Relaxed surfaces of Mn2Al3 (I4/mmm)

Miller indices refer to the conventional cell with roughly a = 2.8 Å, c = 17.9 Å. A slab's termination, or an adsorbate's site, needn't be the most stable one. Unless it was free, the lattice is the bulk crystal's, which may come from another functional.

A (001) slab with NH added as an adsorbate (Al30HMn20N, net moment 1.3 μB), relaxed in r2SCAN with the first 25 atoms held:
52
Lattice="2.7741 5.5482 0 -5.5482 2.7741 0 0 0 30.6202" pbc="T T F"
Al -1.387 1.387 5.951
Al -4.161 4.161 5.951
Al -1.387 4.161 5.951
Al 1.387 4.161 5.951
Al -1.387 6.935 5.951
Mn 0 0 7.656
Mn -2.774 2.774 7.656
Mn 0 2.774 7.656
Mn -2.774 5.548 7.656
Mn 0 5.548 7.656
Al -1.387 1.387 9.448
Al -4.161 4.161 9.448
Al -1.387 4.161 9.448
Al 1.387 4.161 9.448
Al -1.387 6.935 9.448
Mn 0 0 11.251
Mn -2.774 2.774 11.251
Mn 0 2.774 11.251
Mn -2.774 5.548 11.251
Mn 0 5.548 11.251
Al -1.387 1.387 13.015
Al -4.161 4.161 13.015
Al -1.387 4.161 13.015
Al 1.387 4.161 13.015
Al -1.387 6.935 13.015
Al -0.004 0.006 15.123
Al -2.773 2.77 15.123
Al -0.006 2.773 15.123
Al -2.775 5.55 15.11
Al 0.004 5.552 15.123
Mn -1.388 1.389 16.914
Mn -4.154 4.166 16.877
Mn -1.392 4.171 16.877
Mn 1.389 4.154 16.877
Mn -1.396 6.933 16.878
Al -2.792 2.796 18.677
Al 0.019 2.792 18.678
Al -2.775 5.55 18.714
Al -0.022 5.533 18.677
Al -2.758 8.304 18.677
Mn -1.388 1.389 20.3
Mn -4.174 4.161 20.536
Mn -1.387 4.15 20.534
Mn 1.383 4.175 20.531
Mn -1.376 6.939 20.53
Al -0.056 0.056 22.183
Al -2.721 2.717 22.19
Al -0.058 2.722 22.187
Al 0.053 5.604 22.187
Al -2.774 5.553 22.25
N -1.406 1.394 23.212
H -1.402 1.392 24.236

A (001) slab with NH added as an adsorbate (Al30HMn20N, net moment 2.1 μB), relaxed in r2SCAN with the first 25 atoms held:
52
Lattice="2.7741 5.5482 0 -5.5482 2.7741 0 0 0 30.6202" pbc="T T F"
Al -1.387 1.387 5.951
Al -4.161 4.161 5.951
Al -1.387 4.161 5.951
Al 1.387 4.161 5.951
Al -1.387 6.935 5.951
Mn 0 0 7.656
Mn -2.774 2.774 7.656
Mn 0 2.774 7.656
Mn -2.774 5.548 7.656
Mn 0 5.548 7.656
Al -1.387 1.387 9.448
Al -4.161 4.161 9.448
Al -1.387 4.161 9.448
Al 1.387 4.161 9.448
Al -1.387 6.935 9.448
Mn 0 0 11.251
Mn -2.774 2.774 11.251
Mn 0 2.774 11.251
Mn -2.774 5.548 11.251
Mn 0 5.548 11.251
Al -1.387 1.387 13.015
Al -4.161 4.161 13.015
Al -1.387 4.161 13.015
Al 1.387 4.161 13.015
Al -1.387 6.935 13.015
Al 0.004 0.006 15.116
Al -2.775 2.774 15.123
Al -0.006 2.769 15.117
Al -2.775 5.544 15.11
Al -0.001 5.553 15.11
Mn 1.386 4.161 16.849
Mn -1.395 1.382 16.89
Mn -4.157 4.166 16.89
Mn -1.383 4.168 16.883
Mn -1.395 6.93 16.881
Al -2.778 2.775 18.671
Al 0.013 2.791 18.657
Al -0.004 5.544 18.69
Al 2.758 5.533 18.659
Al -2.774 5.553 18.69
Mn -1.364 1.376 20.376
Mn -1.35 4.133 20.441
Mn -4.19 4.176 20.38
Mn -1.431 6.962 20.446
Mn 1.388 4.162 20.551
Al -2.778 2.777 21.976
Al -2.741 5.509 22.076
Al -0.038 5.584 22.066
Al -0.015 0.059 22.232
Al 0.008 2.72 22.231
N -0.04 1.39 23.502
H -0.022 1.391 24.512

A (001) slab with NH2 added as an adsorbate (Al30H2Mn20N, net moment 1.9 μB), relaxed in r2SCAN with the first 25 atoms held:
53
Lattice="2.7741 5.5482 0 -5.5482 2.7741 0 0 0 30.6202" pbc="T T F"
Al -1.387 1.387 5.951
Al -4.161 4.161 5.951
Al -1.387 4.161 5.951
Al 1.387 4.161 5.951
Al -1.387 6.935 5.951
Mn 0 0 7.656
Mn -2.774 2.774 7.656
Mn 0 2.774 7.656
Mn -2.774 5.548 7.656
Mn 0 5.548 7.656
Al -1.387 1.387 9.448
Al -4.161 4.161 9.448
Al -1.387 4.161 9.448
Al 1.387 4.161 9.448
Al -1.387 6.935 9.448
Mn 0 0 11.251
Mn -2.774 2.774 11.251
Mn 0 2.774 11.251
Mn -2.774 5.548 11.251
Mn 0 5.548 11.251
Al -1.387 1.387 13.015
Al -4.161 4.161 13.015
Al -1.387 4.161 13.015
Al 1.387 4.161 13.015
Al -1.387 6.935 13.015
Al -0.004 0.003 15.117
Al -2.769 2.776 15.113
Al 0 2.774 15.123
Al -2.779 5.546 15.114
Al 0.004 5.544 15.117
Mn -1.391 1.391 16.894
Mn -4.159 4.155 16.891
Mn -1.389 4.167 16.891
Mn 1.392 4.157 16.895
Mn -1.387 6.935 16.851
Al -2.775 2.77 18.687
Al 0 2.774 18.683
Al -2.773 5.552 18.687
Al -0.008 5.559 18.672
Al -2.766 8.311 18.672
Mn -1.396 1.377 20.421
Mn -4.171 4.126 20.441
Mn -1.378 4.196 20.44
Mn 1.396 4.171 20.419
Mn -1.387 6.935 20.533
Al 0 2.774 22.036
Al -2.739 2.81 22.115
Al -2.809 5.512 22.114
Al 0.056 5.549 22.18
Al 2.718 5.546 22.181
N 1.386 5.547 23.667
H -1.39 0.823 24.263
H 1.388 4.722 24.262
